Relaxed structures: CsNa2Bi

One point defect at a time was put into CsNa2Bi: Na vacancy (6-fold site); Na vacancy (11-fold site); Bi vacancy. The perfect cell has 32 atoms. Its lattice was held, and the atoms relaxed.

CsNa2Bi (P-3m1), relaxed in r2SCAN:
{"group": "P-3m1", "cell": {"a": 5.61, "c": 11.566}, "sites": [["Bi", "2d", "1/3", "2/3", 0.7079], ["Cs", "2d", "1/3", "2/3", 0.1054], ["Na", "2c", 0, 0, 0.3214], ["Na", "2d", "1/3", "2/3", 0.4305]]}

CsNa2Bi (P-3m1), relaxed in PBEsol:
{"group": "P-3m1", "cell": {"a": 5.575, "c": 11.37}, "sites": [["Bi", "2d", "1/3", "2/3", 0.2879], ["Cs", "2d", "1/3", "2/3", 0.8956], ["Na", "2c", 0, 0, 0.3212], ["Na", "2d", "1/3", "2/3", 0.5691]]}

A neutral Na vacancy (6-fold site) in CsNa2Bi (P-3m1), 32-atom cell, relaxed in r2SCAN:
{"group": "P3m1", "cell": {"a": 11.22, "c": 11.566}, "sites": [["Bi", "1b", "1/3", "2/3", 0.2715], ["Bi", "1c", "2/3", "1/3", 0.7104], ["Bi", "3d", 0.166, 0.3321, 0.7043], ["Bi", "3d", 0.3438, 0.1719, 0.2975], ["Cs", "1b", "1/3", "2/3", 0.8959], ["Cs", "1c", "2/3", "1/3", 0.1041], ["Cs", "3d", 0.1591, 0.3181, 0.11], ["Cs", "3d", 0.3341, 0.167, 0.8952], ["Na", "1a", 0, 0, 0.6777], ["Na", "1b", "1/3", "2/3", 0.5496], ["Na", "1c", "2/3", "1/3", 0.4286], ["Na", "3d", 0.0042, 0.5021, 0.6778], ["Na", "3d", 0.0096, 0.5048, 0.3274], ["Na", "3d", 0.1374, 0.2748, 0.4273], ["Na", "3d", 0.3438, 0.1719, 0.5742]]}

A neutral Na vacancy (6-fold site) in CsNa2Bi (P-3m1), 32-atom cell, relaxed in PBEsol:
{"group": "P3m1", "cell": {"a": 11.151, "c": 11.37}, "sites": [["Bi", "1b", "1/3", "2/3", 0.2685], ["Bi", "1c", "2/3", "1/3", 0.7142], ["Bi", "3d", 0.1661, 0.3321, 0.7086], ["Bi", "3d", 0.3429, 0.1715, 0.2928], ["Cs", "1b", "1/3", "2/3", 0.8962], ["Cs", "1c", "2/3", "1/3", 0.1031], ["Cs", "3d", 0.1598, 0.3196, 0.1086], ["Cs", "3d", 0.3341, 0.167, 0.8962], ["Na", "1a", 0, 0, 0.678], ["Na", "1b", "1/3", "2/3", 0.5497], ["Na", "1c", "2/3", "1/3", 0.4281], ["Na", "3d", 0.004, 0.502, 0.6783], ["Na", "3d", 0.0097, 0.5048, 0.3281], ["Na", "3d", 0.1375, 0.275, 0.4275], ["Na", "3d", 0.3443, 0.1721, 0.5735]]}

A neutral Na vacancy (11-fold site) in CsNa2Bi (P-3m1), 32-atom cell, relaxed in r2SCAN:
{"group": "P3m1", "cell": {"a": 11.22, "c": 11.566}, "sites": [["Bi", "1a", 0, 0, 0.7129], ["Bi", "1c", "2/3", "1/3", 0.2975], ["Bi", "3d", 0.1726, 0.3451, 0.2851], ["Bi", "3d", 0.5006, 0.0012, 0.7059], ["Cs", "1a", 0, 0, 0.1209], ["Cs", "1c", "2/3", "1/3", 0.8942], ["Cs", "3d", 0.169, 0.3381, 0.8959], ["Cs", "3d", 0.5042, 0.0083, 0.1035], ["Na", "1b", "1/3", "2/3", 0.309], ["Na", "1b", "1/3", "2/3", 0.6628], ["Na", "1c", "2/3", "1/3", 0.5704], ["Na", "3d", 0.0042, 0.5021, 0.4285], ["Na", "3d", 0.154, 0.308, 0.5603], ["Na", "3d", 0.3143, 0.1572, 0.335], ["Na", "3d", 0.3343, 0.1671, 0.6862]]}

A neutral Na vacancy (11-fold site) in CsNa2Bi (P-3m1), 32-atom cell, relaxed in PBEsol:
{"group": "P3m1", "cell": {"a": 11.151, "c": 11.37}, "sites": [["Bi", "1a", 0, 0, 0.7137], ["Bi", "1c", "2/3", "1/3", 0.2939], ["Bi", "3d", 0.1726, 0.3451, 0.2808], ["Bi", "3d", 0.5005, 0.0009, 0.7104], ["Cs", "1a", 0, 0, 0.122], ["Cs", "1c", "2/3", "1/3", 0.8955], ["Cs", "3d", 0.1683, 0.3366, 0.896], ["Cs", "3d", 0.504, 0.0079, 0.1027], ["Na", "1b", "1/3", "2/3", 0.31], ["Na", "1b", "1/3", "2/3", 0.6634], ["Na", "1c", "2/3", "1/3", 0.5705], ["Na", "3d", 0.0038, 0.5019, 0.429], ["Na", "3d", 0.1541, 0.3082, 0.5593], ["Na", "3d", 0.3143, 0.1572, 0.3357], ["Na", "3d", 0.3347, 0.1674, 0.6861]]}

A neutral Bi vacancy in CsNa2Bi (P-3m1), 32-atom cell, relaxed in r2SCAN:
{"group": "P3m1", "cell": {"a": 11.22, "c": 11.566}, "sites": [["Bi", "1c", "2/3", "1/3", 0.2965], ["Bi", "3d", 0.0008, 0.5004, 0.7074], ["Bi", "3d", 0.1675, 0.3349, 0.2906], ["Cs", "1a", 0, 0, 0.119], ["Cs", "1c", "2/3", "1/3", 0.8943], ["Cs", "3d", 0.1659, 0.3318, 0.8975], ["Cs", "3d", 0.5022, 0.0044, 0.105], ["Na", "1a", 0, 0, 0.4535], ["Na", "1b", "1/3", "2/3", 0.3152], ["Na", "1b", "1/3", "2/3", 0.6997], ["Na", "1c", "2/3", "1/3", 0.5704], ["Na", "3d", 0.1831, 0.3662, 0.5614], ["Na", "3d", 0.3298, 0.1649, 0.3238], ["Na", "3d", 0.334, 0.167, 0.6674], ["Na", "3d", 0.5028, 0.0057, 0.4266]]}

A neutral Bi vacancy in CsNa2Bi (P-3m1), 32-atom cell, relaxed in PBEsol:
{"group": "P3m1", "cell": {"a": 11.151, "c": 11.37}, "sites": [["Bi", "1c", "2/3", "1/3", 0.2919], ["Bi", "3d", 0.0004, 0.5002, 0.7128], ["Bi", "3d", 0.1677, 0.3354, 0.2853], ["Cs", "1a", 0, 0, 0.1219], ["Cs", "1c", "2/3", "1/3", 0.896], ["Cs", "3d", 0.1637, 0.3275, 0.8972], ["Cs", "3d", 0.5015, 0.0031, 0.1037], ["Na", "1a", 0, 0, 0.4608], ["Na", "1b", "1/3", "2/3", 0.3162], ["Na", "1b", "1/3", "2/3", 0.7062], ["Na", "1c", "2/3", "1/3", 0.5707], ["Na", "3d", 0.1846, 0.3691, 0.5607], ["Na", "3d", 0.3295, 0.1648, 0.3221], ["Na", "3d", 0.3326, 0.1663, 0.666], ["Na", "3d", 0.5034, 0.0069, 0.4269]]}
